Relaxed point defects in Zr2Si2Te3S4 (P-1)

Each is one defect in a periodic cell, named by the atoms that it adds and removes. Nearby atoms may have rearranged, and its site needn't be the most stable one. Unless it was free, the lattice is the bulk crystal's, which may come from another functional.

One interstitial Si atom (S24Si13Te18Zr12, charge +4), relaxed in r2SCAN+rVV10:
67
Lattice="0.0099 -12.6625 0.0759 -11.2289 -6.3344 0.0441 4.1745 -5.2241 -13.1491" pbc="T T T"
Si 2.817 -9.595 -12.947
Si -4.509 -22.328 -12.681
Si 3.029 -13.645 -12.683
Si -0.812 -16.11 -12.623
Si -4.689 -13.461 -12.611
Si -0.742 -19.906 -12.289
Te -4.624 -20.148 -11.406
Te -4.828 -15.901 -11.38
Te 2.773 -15.734 -11.344
Te -1.081 -13.995 -11.266
Te -1.025 -9.475 -11.291
Te 2.359 -11.513 -11.25
Te 2.706 -7.784 -11.164
Te -4.97 -11.519 -11.077
Te -1.159 -17.911 -10.894
Si -7.183 -16.034 -10.21
S -7.075 -16.22 -8.07
S -3.34 -16.228 -7.963
S 0.405 -16.246 -7.993
S -5.197 -13.1 -7.953
S 2.29 -13.088 -7.999
S -7.073 -9.94 -7.992
S -3.336 -9.92 -7.993
S 0.405 -9.894 -7.986
S -1.488 -6.768 -8
S 2.269 -6.742 -7.996
S -5.214 -19.412 -7.936
S -1.462 -13.05 -7.95
Zr -8.97 -8.899 -6.588
Zr -5.204 -8.893 -6.566
Zr 0.373 -5.67 -6.601
Zr -7.075 -18.483 -6.48
Zr -3.346 -18.356 -6.512
Zr -1.428 -15.186 -6.547
Zr -9.069 -15.134 -6.455
Zr -7.076 -12.036 -6.516
Zr -3.321 -12.002 -6.528
Zr 0.418 -12.014 -6.543
Zr -1.504 -8.858 -6.541
Zr -5.094 -15.142 -6.448
S -1.474 -4.642 -5.177
S -8.897 -17.293 -5.123
S -5.252 -17.3 -5.1
S -7.083 -14.196 -5.124
S -3.301 -14.147 -5.067
S 0.417 -14.137 -5.112
S -8.969 -10.977 -5.111
S -5.211 -10.979 -5.096
S -1.457 -10.964 -5.097
S -7.106 -7.844 -5.134
S -3.363 -7.795 -5.128
S 0.373 -7.794 -5.114
Te -9.88 -12.763 -1.979
Te -2.405 -12.688 -1.95
Te -2.73 -4.214 -1.855
Te -6.248 -6.53 -1.821
Te -10.048 -16.746 -1.622
Te -10.208 -8.609 -1.562
Te -6.234 -14.946 -1.48
Te -2.654 -8.663 -1.521
Te -6.555 -10.588 -1.428
Si -3.611 -14.675 -1.021
Si -10.379 -10.862 -0.468
Si -10.23 -14.607 -0.303
Si -2.83 -10.851 -0.257
Si -6.494 -4.562 -0.293
Si -6.669 -8.406 -0.167

One interstitial Si atom (S24Si13Te18Zr12, charge -2), relaxed in r2SCAN+rVV10:
67
Lattice="0.0099 -12.6625 0.0759 -11.2289 -6.3344 0.0441 4.1745 -5.2241 -13.1491" pbc="T T T"
Si -0.753 -15.992 -12.8
Si 2.97 -13.462 -12.734
Si 3.031 -9.656 -12.741
Si -4.46 -22.304 -12.645
Si -0.747 -19.801 -12.627
Si -4.529 -13.455 -12.631
Te 2.717 -15.678 -11.545
Te -4.62 -20.128 -11.389
Te -0.88 -13.875 -11.431
Te -0.952 -9.275 -11.37
Te 2.833 -7.507 -11.425
Te -4.712 -15.6 -11.314
Te -1.181 -17.837 -11.134
Te -4.916 -11.51 -11.08
Te 2.559 -11.548 -11.149
S -7.093 -21.276 -8.729
Si -7.173 -10.628 -8.396
S 0.249 -16.404 -7.983
S -3.363 -10.068 -8.003
S -5.199 -19.23 -7.862
S -5.235 -13.3 -7.89
S -1.551 -13.173 -7.853
S 2.072 -12.956 -7.925
S 2.093 -6.972 -7.896
S -1.593 -6.854 -7.893
S -7.195 -16.295 -7.797
S -3.433 -16.342 -7.79
S 0.296 -10.009 -7.818
Zr -8.922 -9.03 -6.875
Zr -5.421 -9.023 -6.856
Zr -3.472 -12.129 -6.462
Zr -1.595 -8.955 -6.455
Zr 0.336 -5.794 -6.51
Zr -7.169 -18.455 -6.419
Zr -5.322 -15.254 -6.353
Zr -1.539 -15.294 -6.444
Zr 0.302 -12.16 -6.355
Zr -7.187 -12.114 -6.448
Zr -3.437 -5.814 -6.371
Zr -9.057 -15.27 -6.324
S -7.189 -8.02 -5.26
S 0.406 -14.336 -5.106
S -9.073 -11.002 -5.111
S -5.297 -11.023 -5.124
S -3.554 -7.991 -5.126
S -3.406 -14.243 -4.979
S -1.617 -11.062 -4.992
S 0.255 -7.901 -4.994
S -1.513 -4.729 -5.045
S -9.027 -17.455 -4.929
S -5.335 -17.418 -4.913
S -7.198 -14.256 -4.905
Te -2.318 -12.757 -1.936
Te -9.767 -12.676 -1.863
Te -6.068 -6.375 -1.883
Te -6.404 -10.35 -1.65
Te -2.514 -8.595 -1.726
Te -10.047 -16.728 -1.555
Te -6.254 -14.978 -1.577
Te -10.03 -8.601 -1.601
Te -2.581 -4.063 -1.626
Si -2.786 -10.776 -0.489
Si -10.252 -14.568 -0.27
Si -10.199 -10.762 -0.297
Si -6.543 -8.242 -0.273
Si -6.471 -4.45 -0.327
Si -2.768 -1.915 -0.325

One interstitial Te atom (S24Si12Te19Zr12, charge +2), relaxed in r2SCAN+rVV10:
67
Lattice="0.0099 -12.6625 0.0759 -11.2289 -6.3344 0.0441 4.1745 -5.2241 -13.1491" pbc="T T T"
Si 2.818 -13.474 -12.898
Si 2.945 -9.465 -12.876
Si -4.709 -22.27 -12.739
Si -0.855 -15.903 -12.709
Si -0.86 -19.695 -12.554
Si -4.642 -13.299 -12.611
Te -4.555 -19.76 -11.856
Te 2.709 -15.514 -11.466
Te 2.696 -7.421 -11.457
Te -0.973 -13.745 -11.404
Te 2.245 -11.479 -11.408
Te -4.867 -15.464 -11.32
Te -1.178 -9.174 -11.315
Te -5.216 -11.358 -11.099
Te -1.281 -17.742 -11.038
Te -6.527 -18.793 -10.061
S 2.274 -6.93 -7.956
S -3.347 -16.428 -7.877
S 0.421 -16.385 -7.909
S -5.206 -13.27 -7.919
S -1.459 -13.226 -7.901
S -7.066 -10.053 -7.925
S -3.359 -10.07 -7.912
S 0.41 -10.079 -7.923
S -1.489 -6.906 -7.945
S -7.086 -16.465 -7.797
S 2.323 -13.2 -7.828
S -5.205 -19.56 -7.746
Zr 0.412 -5.851 -6.566
Zr -1.465 -15.346 -6.476
Zr -7.083 -12.197 -6.508
Zr -3.337 -12.197 -6.491
Zr 0.394 -12.194 -6.462
Zr -8.961 -9.02 -6.492
Zr -1.47 -9.031 -6.499
Zr -8.962 -15.352 -6.437
Zr -5.211 -15.359 -6.43
Zr -5.212 -9.068 -6.431
Zr -3.291 -5.834 -6.45
Zr -7.099 -18.506 -6.197
S -8.951 -11.138 -5.082
S -3.344 -7.973 -5.065
S 0.392 -7.962 -5.074
S -1.429 -4.792 -5.085
S -7.09 -14.284 -5.029
S -3.332 -14.31 -5.035
S 0.392 -14.308 -5.035
S -5.218 -11.181 -5.036
S -1.479 -11.126 -5.042
S -7.094 -8.027 -4.989
S -9.003 -17.446 -4.936
S -5.161 -17.442 -4.923
Te -9.994 -12.462 -2.087
Te -2.454 -12.671 -1.92
Te -6.174 -6.255 -1.857
Te -2.738 -8.64 -1.781
Te -10.204 -16.663 -1.711
Te -2.772 -3.973 -1.68
Te -6.517 -10.272 -1.558
Te -10.123 -8.459 -1.599
Te -6.507 -14.829 -1.449
Si -10.472 -14.417 -0.629
Si -2.881 -10.754 -0.383
Si -10.262 -10.642 -0.353
Si -2.911 -14.496 -0.27
Si -6.666 -4.377 -0.285
Si -6.645 -8.123 -0.24

One interstitial Te atom (S24Si12Te19Zr12, charge +4), loosely relaxed in r2SCAN+rVV10:
67
Lattice="0.0099 -12.6625 0.0759 -11.2289 -6.3344 0.0441 4.1745 -5.2241 -13.1491" pbc="T T T"
Si 3.141 -9.513 -12.96
Si 3.082 -13.534 -12.864
Si -4.446 -22.327 -12.696
Si -4.478 -13.353 -12.731
Si -0.517 -19.743 -12.484
Si -0.476 -15.981 -12.525
Te -4.265 -15.997 -11.961
Te -4.306 -19.67 -11.918
Te 3.079 -7.519 -11.466
Te 2.99 -15.543 -11.393
Te 2.472 -11.477 -11.396
Te -0.765 -13.806 -11.258
Te -0.85 -9.242 -11.269
Te -4.894 -11.492 -11.077
Te -0.873 -17.843 -10.89
Te -6.114 -17.928 -10.278
S 0.222 -10.035 -7.969
S -1.709 -6.854 -7.978
S 2.094 -6.864 -8.007
S -3.565 -16.376 -7.882
S 0.217 -16.312 -7.948
S -5.389 -13.219 -7.896
S -1.672 -13.171 -7.906
S 2.146 -13.152 -7.915
S -7.228 -10.012 -7.931
S -3.57 -10.027 -7.913
S -5.384 -19.528 -7.757
S -7.248 -16.377 -7.843
Zr -1.667 -8.984 -6.554
Zr 0.207 -5.8 -6.628
Zr 2.084 -2.632 -6.601
Zr -1.657 -15.297 -6.497
Zr -7.281 -12.145 -6.51
Zr -3.525 -12.141 -6.457
Zr 0.212 -12.14 -6.504
Zr 2.062 -8.96 -6.539
Zr -5.393 -15.294 -6.385
Zr -5.404 -8.992 -6.413
Zr -3.513 -5.805 -6.44
Zr -7.274 -18.47 -6.294
S 0.22 -14.247 -5.072
S -9.167 -11.071 -5.122
S -1.643 -11.061 -5.063
S 0.202 -7.914 -5.147
S -1.608 -4.751 -5.123
S -9.172 -17.397 -5.007
S -3.505 -14.267 -5.012
S -7.311 -14.243 -5.032
S -5.417 -11.128 -5.02
S -7.316 -7.954 -5.019
S -3.502 -7.937 -5.044
S -5.378 -17.405 -4.922
Te -9.944 -12.668 -2.355
Te -2.142 -12.677 -1.901
Te -9.862 -8.541 -1.768
Te -6.1 -6.321 -1.802
Te -9.919 -16.735 -1.675
Te -2.521 -8.644 -1.729
Te -2.572 -3.953 -1.742
Te -6.249 -14.833 -1.346
Te -6.395 -10.46 -1.254
Si -10.225 -14.467 -0.655
Si -10.156 -10.813 -0.722
Si -2.563 -10.775 -0.348
Si -2.592 -1.845 -0.333
Si -6.388 -4.404 -0.194
Si -6.407 -8.15 -0.103

One interstitial Te atom (S24Si12Te19Zr12, charge -2), loosely relaxed in r2SCAN+rVV10:
67
Lattice="0.0099 -12.6625 0.0759 -11.2289 -6.3344 0.0441 4.1745 -5.2241 -13.1491" pbc="T T T"
Si -4.329 -22.222 -12.772
Si -4.322 -13.238 -12.809
Si -0.621 -15.855 -12.7
Si 3.077 -13.362 -12.69
Si 3.141 -9.535 -12.72
Si -0.65 -19.679 -12.606
Te -4.453 -15.346 -11.473
Te -4.483 -20.103 -11.431
Te -0.811 -13.695 -11.412
Te -0.901 -9.168 -11.383
Te 2.942 -7.422 -11.356
Te 2.903 -15.498 -11.35
Te -4.829 -11.389 -11.204
Te 2.487 -11.431 -11.207
Te -1.097 -17.73 -11.084
Te -5.447 -17.575 -9.031
S -3.092 -16.168 -7.969
S 1.966 -13.312 -7.994
S -5.423 -13.142 -7.984
S -1.574 -6.98 -8.011
S -5.419 -20.174 -7.879
S -7.754 -16.175 -7.93
S -1.631 -13.236 -7.769
S -7.27 -10.133 -7.769
S -3.558 -10.124 -7.758
S 0.17 -10.042 -7.786
S 2.009 -6.908 -7.782
S 0.229 -16.389 -7.75
Zr -5.416 -15.478 -6.974
Zr -7.214 -18.524 -6.902
Zr -3.629 -18.513 -6.929
Zr -3.539 -12.255 -6.415
Zr -7.306 -12.25 -6.408
Zr 0.224 -12.164 -6.418
Zr -9.12 -9.033 -6.443
Zr -1.717 -9.029 -6.422
Zr 0.156 -5.832 -6.429
Zr -9.195 -15.345 -6.114
Zr -1.656 -15.348 -6.148
Zr -5.421 -9.072 -6.095
S -5.413 -17.474 -5.368
S -7.141 -14.403 -5.062
S -3.696 -14.413 -5.061
S -7.321 -7.83 -5.055
S -3.538 -7.805 -5.072
S -1.832 -4.913 -5.123
S -9.02 -17.589 -5.038
S -9.161 -11.124 -4.958
S -1.671 -11.139 -4.963
S 0.296 -14.244 -4.925
S -5.414 -11.329 -4.911
S 0.08 -7.921 -4.913
Te -5.745 -6.193 -1.974
Te -9.689 -12.572 -1.839
Te -2.195 -12.62 -1.814
Te -2.405 -8.554 -1.659
Te -9.936 -8.503 -1.664
Te -9.965 -16.574 -1.632
Te -6.106 -14.807 -1.607
Te -6.176 -10.23 -1.631
Te -2.433 -3.91 -1.629
Si -6.316 -8.048 -0.377
Si -6.324 -4.318 -0.41
Si -10.157 -14.466 -0.259
Si -2.621 -10.668 -0.302
Si -10.096 -10.624 -0.307
Si -2.653 -1.81 -0.255

One interstitial Te atom (S24Si12Te19Zr12, charge -1, atomic moments summing to 0.6 μB), loosely relaxed in r2SCAN+rVV10:
67
Lattice="0.0099 -12.6625 0.0759 -11.2289 -6.3344 0.0441 4.1745 -5.2241 -13.1491" pbc="T T T"
Si -4.334 -22.243 -12.79
Si -0.615 -15.87 -12.673
Si 3.057 -13.355 -12.686
Si -4.352 -13.249 -12.727
Si 3.15 -9.535 -12.697
Si -0.631 -19.682 -12.598
Te -4.454 -20.104 -11.485
Te -4.445 -15.421 -11.422
Te -0.81 -13.711 -11.38
Te -0.903 -9.171 -11.379
Te 2.901 -15.487 -11.344
Te 2.963 -7.418 -11.341
Te -4.846 -11.368 -11.166
Te 2.451 -11.426 -11.203
Te -1.076 -17.747 -11.059
Te -5.53 -17.718 -9.115
S -3.126 -16.158 -7.976
S -7.704 -16.129 -7.953
S 1.986 -13.3 -8.001
S -5.418 -13.148 -7.97
S -1.583 -6.967 -8.005
S -5.377 -20.102 -7.923
S 0.222 -16.38 -7.766
S -1.632 -13.224 -7.783
S -7.258 -10.126 -7.789
S -3.559 -10.121 -7.782
S 0.181 -10.036 -7.797
S 2.015 -6.889 -7.796
Zr -7.227 -18.502 -6.885
Zr -3.615 -18.488 -6.902
Zr -5.412 -15.468 -6.934
Zr -9.122 -9.027 -6.46
Zr -3.526 -12.252 -6.418
Zr -7.315 -12.249 -6.409
Zr 0.223 -12.16 -6.426
Zr -1.723 -9.028 -6.432
Zr 0.161 -5.819 -6.436
Zr -1.637 -15.333 -6.173
Zr -5.421 -9.105 -6.151
Zr -9.21 -15.333 -6.143
S -5.413 -17.471 -5.356
S -9.014 -17.572 -5.059
S -7.142 -14.396 -5.071
S -3.691 -14.406 -5.071
S -7.306 -7.821 -5.107
S -3.549 -7.801 -5.106
S -1.83 -4.895 -5.133
S -9.154 -11.114 -4.969
S -1.665 -11.136 -4.972
S 0.302 -14.241 -4.93
S -5.407 -11.288 -4.913
S 0.085 -7.915 -4.93
Te -5.795 -6.232 -1.944
Te -9.682 -12.577 -1.844
Te -2.172 -12.618 -1.802
Te -2.433 -8.553 -1.65
Te -9.979 -16.577 -1.64
Te -6.085 -14.813 -1.603
Te -6.218 -10.262 -1.575
Te -9.924 -8.506 -1.613
Te -2.409 -3.914 -1.612
Si -6.322 -4.322 -0.407
Si -10.179 -14.468 -0.274
Si -10.088 -10.652 -0.295
Si -2.622 -10.671 -0.295
Si -6.348 -8.073 -0.323
Si -2.631 -1.808 -0.245

One interstitial S atom (S25Si12Te18Zr12, charge +2), loosely relaxed in r2SCAN+rVV10:
67
Lattice="0.0099 -12.6625 0.0759 -11.2289 -6.3344 0.0441 4.1745 -5.2241 -13.1491" pbc="T T T"
Si -0.721 -19.631 -12.893
Si -0.734 -15.889 -12.858
Si -4.564 -13.568 -12.754
Si 2.837 -9.684 -12.764
Si -4.332 -9.946 -12.713
Si 2.718 -13.341 -12.124
S -6.488 -19.027 -11.593
Te -1.051 -9.06 -11.46
Te 2.748 -7.495 -11.496
Te -4.738 -15.664 -11.382
Te -1.054 -13.846 -11.437
Te -1.27 -17.8 -11.295
Te -3.799 -20.541 -11.169
Te 2.562 -15.633 -11.133
Te -4.879 -11.71 -11.081
Te 1.691 -11.235 -11.108
S -7.203 -16.382 -7.955
S -3.442 -16.378 -7.952
S -5.321 -13.22 -7.966
S 2.154 -13.214 -7.97
S -7.198 -10.046 -7.977
S -3.457 -10.038 -7.986
S 0.281 -10.043 -7.969
S -1.592 -6.892 -8.004
S 2.152 -6.87 -8
S -5.321 -19.544 -7.922
S 0.295 -16.363 -7.948
S -1.583 -13.201 -7.946
Zr -3.464 -5.82 -6.565
Zr 0.289 -5.814 -6.581
Zr -7.203 -18.49 -6.505
Zr -9.069 -15.324 -6.507
Zr -5.327 -15.328 -6.53
Zr -1.579 -15.328 -6.513
Zr -7.197 -12.158 -6.544
Zr -3.453 -12.16 -6.524
Zr 0.288 -12.157 -6.516
Zr -9.079 -8.997 -6.53
Zr -5.335 -8.997 -6.545
Zr -1.591 -8.997 -6.533
S -9.064 -17.438 -5.053
S -5.331 -17.431 -5.068
S -7.201 -14.267 -5.099
S -3.459 -14.281 -5.082
S 0.286 -14.272 -5.079
S -9.068 -11.107 -5.094
S -5.326 -11.119 -5.116
S -1.586 -11.104 -5.09
S -7.207 -7.944 -5.12
S -3.467 -7.936 -5.111
S 0.282 -7.933 -5.125
S -1.587 -4.786 -5.149
Te -5.838 -6.478 -2.005
Te -2.128 -12.541 -1.88
Te -6.312 -15.047 -1.761
Te -9.479 -12.705 -1.827
Te -6.263 -10.343 -1.782
Te -2.678 -3.991 -1.72
Te -10.203 -8.775 -1.608
Te -2.174 -8.44 -1.369
Te -10.157 -16.647 -1.195
Si -6.423 -4.565 -0.575
Si -2.699 -1.815 -0.464
Si -6.57 -8.274 -0.396
Si -10.329 -10.916 -0.253
Si -2.676 -10.677 -0.27
Si -9.465 -14.484 -0.12

One interstitial S atom (S25Si12Te18Zr12, charge +4), loosely relaxed in r2SCAN+rVV10:
67
Lattice="0.0099 -12.6625 0.0759 -11.2289 -6.3344 0.0441 4.1745 -5.2241 -13.1491" pbc="T T T"
Si 3.291 -9.405 -12.929
Si 3.297 -13.503 -12.791
Si -4.079 -13.275 -12.813
Si -0.513 -19.876 -12.736
Si -4.083 -9.843 -12.598
Si -5.734 -19.107 -12.484
Si -0.282 -16.072 -12.509
Te -3.89 -15.773 -12.021
Te 3.521 -15.992 -11.945
Te 3.047 -7.322 -11.563
Te -0.602 -9.412 -11.532
Te -0.496 -13.861 -11.299
Te 2.609 -11.361 -11.312
Te -4.164 -20.454 -11.078
Te -0.723 -18.014 -11.002
Te -4.475 -11.708 -10.926
S -6.19 -17.711 -10.841
S -3.746 -16.291 -8.001
S 0.053 -16.279 -7.976
S -7.454 -9.958 -7.955
S -3.745 -9.955 -7.953
S 0.045 -9.96 -7.954
S -1.853 -6.803 -8.024
S 1.911 -6.787 -7.965
S -5.612 -19.464 -7.867
S -7.485 -16.296 -7.916
S -5.605 -13.104 -7.923
S -1.851 -13.07 -7.949
S 1.912 -13.096 -7.94
Zr -1.852 -15.233 -6.592
Zr -1.847 -8.897 -6.574
Zr 0.02 -5.739 -6.578
Zr -3.72 -18.4 -6.522
Zr -5.596 -15.236 -6.525
Zr 1.903 -15.23 -6.517
Zr -7.474 -12.058 -6.475
Zr -3.723 -12.069 -6.488
Zr 0.026 -12.067 -6.489
Zr -5.599 -8.903 -6.489
Zr 1.889 -8.895 -6.501
Zr -7.454 -18.394 -6.42
S -1.86 -4.673 -5.205
S -7.454 -14.186 -5.055
S -3.708 -14.22 -5.107
S -0.002 -14.204 -5.097
S -9.367 -11.009 -5.067
S -1.85 -10.986 -5.082
S -7.489 -7.861 -5.083
S -3.708 -7.832 -5.111
S -0.001 -7.837 -5.112
S -9.338 -17.35 -4.99
S -5.556 -17.328 -5.043
S -5.584 -11.021 -5.028
Te -2.302 -12.743 -2.199
Te -5.488 -6.429 -2.05
Te -2.209 -3.967 -1.88
Te -2.14 -8.613 -1.785
Te -9.57 -8.493 -1.799
Te -9.567 -12.9 -1.704
Te -6.112 -15.042 -1.642
Te -6.316 -10.543 -1.168
Te -10.192 -17.093 -1
Si -2.528 -10.843 -0.637
Si -9.967 -10.692 -0.624
Si -6.177 -4.575 -0.489
Si -2.558 -1.872 -0.508
Si -6.018 -8.079 -0.257

One interstitial S atom (S25Si12Te18Zr12, charge -2), relaxed in r2SCAN+rVV10:
67
Lattice="0.0099 -12.6625 0.0759 -11.2289 -6.3344 0.0441 4.1745 -5.2241 -13.1491" pbc="T T T"
Si -4.369 -22.311 -12.711
Si -0.629 -15.989 -12.696
Si -4.398 -13.458 -12.674
Si 3.07 -13.467 -12.704
Si 3.134 -9.639 -12.739
Si -0.677 -19.801 -12.608
Te -4.54 -20.155 -11.42
Te 2.882 -15.641 -11.43
Te -0.815 -13.845 -11.373
Te -0.902 -9.295 -11.39
Te 2.927 -7.515 -11.391
Te -4.603 -15.6 -11.347
Te -4.838 -11.516 -11.153
Te 2.654 -11.53 -11.16
Te -1.096 -17.861 -11.071
S -7.252 -20.536 -8.558
S -7.271 -10.532 -8.065
S -7.267 -16.223 -7.952
S 1.633 -12.917 -8.002
S -3.44 -10.03 -7.985
S -4.943 -19.214 -7.932
S 0.139 -16.362 -7.949
S -3.462 -16.305 -7.761
S -5.377 -13.218 -7.81
S -1.684 -13.122 -7.774
S 0.156 -9.971 -7.808
S 2.08 -6.878 -7.835
S -1.627 -6.802 -7.818
Zr 2.222 -15.209 -6.988
Zr -5.528 -8.874 -7.02
Zr -7.27 -18.572 -6.93
Zr 0.278 -5.76 -6.469
Zr -9.16 -15.338 -6.408
Zr -5.38 -15.323 -6.407
Zr -1.621 -15.23 -6.382
Zr -3.577 -12.086 -6.424
Zr -1.693 -8.898 -6.419
Zr -7.268 -12.154 -6.228
Zr 0.169 -12.078 -6.198
Zr -3.476 -5.745 -6.215
S -7.275 -7.911 -5.361
S -8.993 -17.485 -5.073
S -5.529 -17.465 -5.055
S 0.365 -14.288 -5.08
S -9.122 -10.884 -5.111
S -5.411 -10.89 -5.135
S -3.687 -7.962 -5.108
S -3.536 -14.224 -4.954
S 0.223 -7.895 -4.995
S -1.524 -4.665 -4.974
S -7.28 -14.337 -4.927
S -1.767 -10.986 -4.914
Te -9.701 -12.673 -1.875
Te -2.228 -12.737 -1.853
Te -5.965 -6.388 -1.928
Te -2.456 -8.617 -1.655
Te -9.966 -16.715 -1.612
Te -6.144 -14.954 -1.595
Te -6.226 -10.389 -1.596
Te -9.905 -8.608 -1.637
Te -2.496 -4.046 -1.606
Si -2.651 -10.775 -0.36
Si -6.379 -4.451 -0.38
Si -10.172 -14.575 -0.294
Si -10.105 -10.75 -0.316
Si -6.403 -8.244 -0.281
Si -2.688 -1.917 -0.276

Zr in place of one Si atom (S24Si11Te18Zr13, charge +2), loosely relaxed in r2SCAN+rVV10:
66
Lattice="0.0099 -12.6625 0.0759 -11.2289 -6.3344 0.0441 4.1745 -5.2241 -13.1491" pbc="T T T"
Zr 3.594 -13.755 -12.919
Si -0.666 -15.975 -12.727
Si -4.472 -13.506 -12.671
Si 2.941 -9.695 -12.669
Si -4.439 -22.413 -12.596
Si -0.619 -19.754 -12.518
Te -4.787 -20.123 -11.466
Te -0.829 -13.85 -11.397
Te 2.801 -7.512 -11.402
Te 2.872 -15.883 -11.344
Te -4.716 -15.628 -11.319
Te -0.927 -9.267 -11.341
Te 2.747 -11.681 -11.212
Te -1.293 -17.827 -11.114
Te -4.919 -11.586 -11.075
S -7.257 -9.968 -7.956
S -3.511 -9.961 -7.971
S 0.243 -9.961 -7.974
S -1.631 -6.802 -7.999
S 2.107 -6.779 -7.972
S -5.384 -19.457 -7.933
S -7.251 -16.281 -7.934
S -3.501 -16.285 -7.936
S 0.244 -16.284 -7.928
S -5.387 -13.132 -7.935
S -1.646 -13.12 -7.936
S 2.103 -13.134 -7.948
Zr 0.234 -5.739 -6.558
Zr -7.254 -18.403 -6.493
Zr -3.499 -18.403 -6.508
Zr -9.122 -15.241 -6.506
Zr -5.386 -15.247 -6.499
Zr -1.634 -15.237 -6.495
Zr -7.258 -12.071 -6.493
Zr -3.509 -12.073 -6.506
Zr 0.23 -12.072 -6.527
Zr -5.381 -8.906 -6.538
Zr -1.642 -8.91 -6.547
Zr -9.123 -21.571 -6.443
S -9.115 -17.358 -5.06
S -5.373 -17.36 -5.055
S -7.26 -14.193 -5.053
S -3.518 -14.198 -5.065
S 0.226 -14.178 -5.068
S -9.133 -11.018 -5.063
S -5.377 -11.019 -5.089
S -1.635 -11.01 -5.088
S -7.251 -7.853 -5.109
S 0.227 -7.866 -5.113
S -3.518 -7.84 -5.129
S -1.647 -4.701 -5.141
Te -2.207 -12.695 -1.909
Te -6.028 -6.408 -1.884
Te -2.439 -8.73 -1.773
Te -10.202 -12.813 -1.732
Te -6.241 -15.005 -1.586
Te -6.329 -10.433 -1.591
Te -9.985 -8.645 -1.631
Te -2.619 -4.069 -1.617
Te -10.021 -16.67 -1.528
Si -8.717 -14.584 -0.81
Si -2.673 -1.887 -0.367
Si -2.649 -10.784 -0.327
Si -6.472 -8.297 -0.26
Si -6.422 -4.549 -0.268
Si -10.281 -10.706 -0.228

Zr in place of one Si atom (S24Si11Te18Zr13, charge +4), loosely relaxed in r2SCAN+rVV10:
66
Lattice="0.0099 -12.6625 0.0759 -11.2289 -6.3344 0.0441 4.1745 -5.2241 -13.1491" pbc="T T T"
Si -4.316 -13.581 -13.004
Si -4.263 -22.514 -12.861
Si -0.29 -16.093 -12.555
Si -0.571 -19.8 -12.534
Si 3.268 -9.468 -12.258
Te -3.989 -15.973 -12.095
Te 2.963 -14.634 -11.867
Te -4.418 -20.373 -11.49
Te -0.575 -13.704 -11.528
Te -4.654 -11.746 -11.31
Te -0.939 -9.293 -11.327
Te 3.063 -7.242 -11.176
Te -0.952 -17.868 -10.933
Te 2.669 -11.379 -10.823
S -5.426 -19.417 -7.952
S -3.534 -16.251 -7.953
S -1.662 -13.124 -7.957
S -7.327 -9.982 -7.96
S -3.54 -9.958 -8.017
S 0.247 -9.933 -7.971
S -1.631 -6.772 -7.988
S 0.217 -16.287 -7.884
S -7.285 -16.249 -7.878
S -5.448 -13.109 -7.927
S 2.081 -13.134 -7.943
S 2.062 -6.767 -7.887
Zr -5.431 -8.894 -6.623
Zr -1.668 -8.912 -6.59
Zr -7.266 -18.393 -6.464
Zr -3.54 -18.377 -6.543
Zr -5.399 -15.222 -6.481
Zr -1.669 -15.229 -6.48
Zr 2.087 -15.229 -6.468
Zr -3.538 -12.071 -6.548
Zr 0.202 -12.058 -6.542
Zr 0.2 -5.724 -6.472
Zr -9.15 -15.218 -6.42
Zr -7.292 -12.059 -6.438
S -3.567 -7.832 -5.186
S -9.147 -17.38 -5.05
S -3.534 -14.159 -5.057
S 0.19 -14.151 -5.064
S -5.377 -10.975 -5.097
S -1.673 -11.004 -5.108
S -7.256 -7.854 -5.099
S 0.153 -7.877 -5.076
S -1.713 -4.685 -5.103
S -5.387 -17.347 -5.046
S -7.266 -14.178 -5.009
S -9.161 -10.992 -5.006
Te -3.08 -9.176 -2.169
Te -9.905 -8.908 -1.884
Te -1.987 -12.896 -1.812
Te -5.253 -6.343 -1.815
Te -9.893 -16.878 -1.745
Te -5.892 -14.911 -1.612
Te -5.788 -10.418 -1.624
Te 0.082 -6.768 -1.562
Te -2.251 -4.152 -1.353
Si -10.25 -10.898 -0.379
Si -2.39 -10.867 -0.419
Si -6.264 -8.198 -0.424
Si -6.236 -4.393 -0.418
Si -10.4 -15.101 -0.071
Zr -2.674 -6.952 -0.14
Si -2.539 -1.899 -0.073
